Relaxed structures from a DFT study of SiH3CH3 adsorbed on Si-terminated HfSi(210) (axes b < c < a)

They can include metastable forms and reference structures, such as a clean host or a free molecule. Learned potentials proposed many of the starting structures, and made any amorphous part.

A slab (CH6Hf24Si25), relaxed in rev-vdW-DF2 with the first 20 atoms held:
56
Lattice="11.48 0 0 -4.7718 9.3161 0 0 0 22.5" pbc="T T F"
Si 0.788 1.233 6
Si 4.815 4.577 6
Si -1.598 5.891 6
Si 2.429 9.235 6
Hf 9.566 1.217 6.156
Hf 3.223 2.393 6.156
Hf 7.18 5.875 6.156
Hf 0.837 7.051 6.156
Hf 6.514 2.595 6.669
Hf 0.172 3.771 6.669
Hf 4.129 7.253 6.669
Hf -2.214 8.428 6.669
Si 4.923 0.411 6.825
Si 8.95 3.754 6.825
Si 2.537 5.069 6.825
Si 6.564 8.412 6.825
Si 2.329 3.303 8.543
Si 7.395 4.618 8.543
Si -0.057 7.961 8.543
Si 5.009 9.276 8.543
Hf 0.742 1.109 8.76
Hf 4.676 4.609 8.76
Hf -1.649 5.767 8.759
Hf 2.298 9.27 8.752
Hf 4.03 1.341 9.229
Hf 1.649 6.004 9.225
Si 6.452 2.524 9.349
Hf 9.181 2.492 9.253
Hf 6.785 7.142 9.252
Si -2.311 8.418 9.348
Si 0.086 3.766 9.359
Si 4.066 7.193 9.37
Hf 7.368 4.527 11.19
Hf -0.151 7.996 11.167
Hf 4.988 9.197 11.192
Si -0.152 2.081 11.339
Si 4.972 3.289 11.309
Hf 2.249 3.366 11.289
Si -2.546 6.739 11.348
Si 2.576 7.982 11.354
Hf 1.592 0.083 11.63
Hf 6.747 1.237 11.617
Hf -0.813 4.746 11.629
Hf 4.349 5.869 11.696
Si 4.019 1.156 12.023
Si 1.53 5.916 11.99
Si 9.042 2.541 12.067
Si 6.655 7.211 12.066
H 2.13 3.244 13.274
H 4.259 5.621 13.654
Si 3.19 4.366 13.817
H 5.172 2.933 14.446
H 2.225 5.084 14.712
C 4.281 3.325 14.955
H 3.709 2.475 15.358
H 4.612 3.954 15.796

A slab (CH6Hf24Si25), relaxed in rev-vdW-DF2 with the first 20 atoms held:
56
Lattice="11.48 0 0 -4.7718 9.3161 0 0 0 22.5" pbc="T T F"
Si 0.788 1.233 6
Si 4.815 4.577 6
Si -1.598 5.891 6
Si 2.429 9.235 6
Hf 9.566 1.217 6.156
Hf 3.223 2.393 6.156
Hf 7.18 5.875 6.156
Hf 0.837 7.051 6.156
Hf 6.514 2.595 6.669
Hf 0.172 3.771 6.669
Hf 4.129 7.253 6.669
Hf -2.214 8.428 6.669
Si 4.923 0.411 6.825
Si 8.95 3.754 6.825
Si 2.537 5.069 6.825
Si 6.564 8.412 6.825
Si 2.329 3.303 8.543
Si 7.395 4.618 8.543
Si -0.057 7.961 8.543
Si 5.009 9.276 8.543
Hf 0.738 1.111 8.753
Hf 4.689 4.62 8.755
Hf -1.657 5.765 8.77
Hf 2.302 9.277 8.757
Hf 4.026 1.335 9.224
Hf 9.179 2.481 9.246
Hf 1.642 5.995 9.243
Hf 6.788 7.143 9.244
Si -2.312 8.418 9.346
Si 6.452 2.535 9.363
Si 0.073 3.762 9.353
Si 4.056 7.193 9.371
Hf 2.244 3.341 11.18
Hf -0.141 7.992 11.181
Hf 4.973 9.208 11.18
Si -0.143 2.083 11.343
Si 4.935 3.304 11.312
Hf 7.331 4.54 11.297
Si -2.534 6.748 11.377
Si 2.566 7.975 11.356
Hf 1.608 0.11 11.619
Hf 6.751 1.235 11.619
Hf -0.783 4.75 11.638
Hf 4.389 5.887 11.693
Si 4.004 1.196 12.043
Si 9.058 2.523 12.048
Si 6.667 7.306 11.991
Si 1.603 5.853 12.064
H 7.492 4.421 13.263
H 4.586 5.732 13.665
Si 6.083 5.04 13.816
H 5.069 2.805 14.405
H 6.675 6.096 14.7
C 5.587 3.611 14.946
H 6.486 3.191 15.424
H 4.914 3.977 15.736

A slab (CH6Hf24Si25), relaxed in rev-vdW-DF2 with the first 20 atoms held:
56
Lattice="11.48 0 0 -4.7718 9.3161 0 0 0 22.5" pbc="T T F"
Si 0.788 1.233 6
Si 4.815 4.577 6
Si -1.598 5.891 6
Si 2.429 9.235 6
Hf 9.566 1.217 6.156
Hf 3.223 2.393 6.156
Hf 7.18 5.875 6.156
Hf 0.837 7.051 6.156
Hf 6.514 2.595 6.669
Hf 0.172 3.771 6.669
Hf 4.129 7.253 6.669
Hf -2.214 8.428 6.669
Si 4.923 0.411 6.825
Si 8.95 3.754 6.825
Si 2.537 5.069 6.825
Si 6.564 8.412 6.825
Si 2.329 3.303 8.543
Si 7.395 4.618 8.543
Si -0.057 7.961 8.543
Si 5.009 9.276 8.543
Hf 0.738 1.111 8.753
Hf 4.689 4.621 8.753
Hf -1.658 5.766 8.771
Hf 2.301 9.278 8.756
Hf 4.027 1.335 9.225
Hf 9.179 2.48 9.245
Hf 1.643 5.996 9.243
Hf 6.789 7.143 9.247
Si -2.312 8.418 9.347
Si 6.452 2.537 9.363
Si 0.073 3.763 9.352
Si 4.056 7.193 9.37
Hf 2.243 3.341 11.179
Hf -0.142 7.996 11.181
Hf 4.974 9.207 11.18
Si -0.142 2.082 11.342
Si 4.933 3.304 11.307
Hf 7.33 4.538 11.298
Si -2.532 6.747 11.386
Si 2.566 7.975 11.354
Hf 1.611 0.111 11.618
Hf 6.751 1.234 11.62
Hf -0.781 4.749 11.638
Hf 4.389 5.889 11.693
Si 9.061 2.522 12.046
Si 6.667 7.3 11.995
Si 4.006 1.203 12.054
Si 1.603 5.854 12.061
H 7.437 4.319 13.254
H 4.539 5.643 13.655
Si 6.019 4.916 13.803
H 5.512 3.637 14.409
H 7.102 6.91 14.917
C 6.691 5.942 15.237
H 7.488 5.375 15.74
H 5.889 6.132 15.967

A slab (CH6Hf24Si25), relaxed in rev-vdW-DF2 with the first 20 atoms held:
56
Lattice="11.48 0 0 -4.7718 9.3161 0 0 0 22.5" pbc="T T F"
Si 0.788 1.233 6
Si 4.815 4.577 6
Si -1.598 5.891 6
Si 2.429 9.235 6
Hf 9.566 1.217 6.156
Hf 3.223 2.393 6.156
Hf 7.18 5.875 6.156
Hf 0.837 7.051 6.156
Hf 6.514 2.595 6.669
Hf 0.172 3.771 6.669
Hf 4.129 7.253 6.669
Hf -2.214 8.428 6.669
Si 4.923 0.411 6.825
Si 8.95 3.754 6.825
Si 2.537 5.069 6.825
Si 6.564 8.412 6.825
Si 2.329 3.303 8.543
Si 7.395 4.618 8.543
Si -0.057 7.961 8.543
Si 5.009 9.276 8.543
Hf 0.737 1.11 8.759
Hf 4.683 4.612 8.752
Hf -1.644 5.767 8.759
Hf 2.29 9.267 8.761
Hf 4.036 1.346 9.228
Hf 1.645 5.998 9.228
Hf 9.17 2.484 9.253
Si 0.075 3.761 9.349
Hf 6.795 7.15 9.252
Si 6.452 2.535 9.372
Si 4.066 7.182 9.351
Si -2.302 8.425 9.358
Hf 2.236 3.34 11.167
Hf 7.374 4.54 11.192
Hf 4.983 9.186 11.189
Si -0.159 2.083 11.349
Si -2.539 6.739 11.337
Si 2.586 7.949 11.312
Hf -0.141 8.023 11.285
Si 4.962 3.327 11.353
Hf 1.575 0.09 11.628
Hf -0.793 4.744 11.631
Hf 4.361 5.897 11.621
Hf 6.734 1.211 11.701
Si 3.922 1.257 11.992
Si 1.636 5.816 12.026
Si 9.042 2.554 12.067
Si 6.658 7.2 12.068
H -0.234 7.862 13.261
H 6.695 0.894 13.65
Si 0.855 8.959 13.807
H 1.834 8.001 14.422
H 3.916 1.128 14.95
C 4.626 0.345 15.248
H -0.708 8.847 15.73
H 5.319 0.77 15.99

A slab (CH6Hf24Si25), relaxed in rev-vdW-DF2 with the first 20 atoms held:
56
Lattice="11.48 0 0 -4.7718 9.3161 0 0 0 22.5" pbc="T T F"
Si 0.788 1.233 6
Si 4.815 4.577 6
Si -1.598 5.891 6
Si 2.429 9.235 6
Hf 9.566 1.217 6.156
Hf 3.223 2.393 6.156
Hf 7.18 5.875 6.156
Hf 0.837 7.051 6.156
Hf 6.514 2.595 6.669
Hf 0.172 3.771 6.669
Hf 4.129 7.253 6.669
Hf -2.214 8.428 6.669
Si 4.923 0.411 6.825
Si 8.95 3.754 6.825
Si 2.537 5.069 6.825
Si 6.564 8.412 6.825
Si 2.329 3.303 8.543
Si 7.395 4.618 8.543
Si -0.057 7.961 8.543
Si 5.009 9.276 8.543
Hf 2.302 9.269 8.746
Hf 0.746 1.108 8.762
Hf 4.68 4.604 8.762
Hf -1.642 5.763 8.765
Hf 4.028 1.336 9.24
Hf 9.174 2.489 9.234
Hf 1.641 6.002 9.24
Hf 6.793 7.143 9.249
Si 6.451 2.525 9.352
Si 0.087 3.756 9.36
Si 4.068 7.178 9.354
Si -2.306 8.408 9.365
Hf 7.375 4.532 11.187
Hf -0.137 7.974 11.177
Hf 4.991 9.186 11.186
Si -0.172 2.073 11.305
Hf 2.225 3.298 11.291
Si 2.573 7.982 11.343
Si 4.962 3.315 11.377
Si -2.537 6.739 11.354
Hf 6.772 1.246 11.615
Hf -0.796 4.76 11.625
Hf 4.368 5.91 11.632
Hf 1.602 0.122 11.697
Si 4.078 1.147 11.994
Si 1.602 5.882 12.045
Si 9.056 2.55 12.06
Si 6.656 7.197 12.065
H 2.113 3.516 13.249
H 1.464 0.4 13.653
Si 1.752 2.023 13.801
H 0.421 2.371 14.408
H 4.008 1.757 14.907
C 2.979 1.963 15.234
H 2.968 2.932 15.755
H 2.682 1.182 15.95
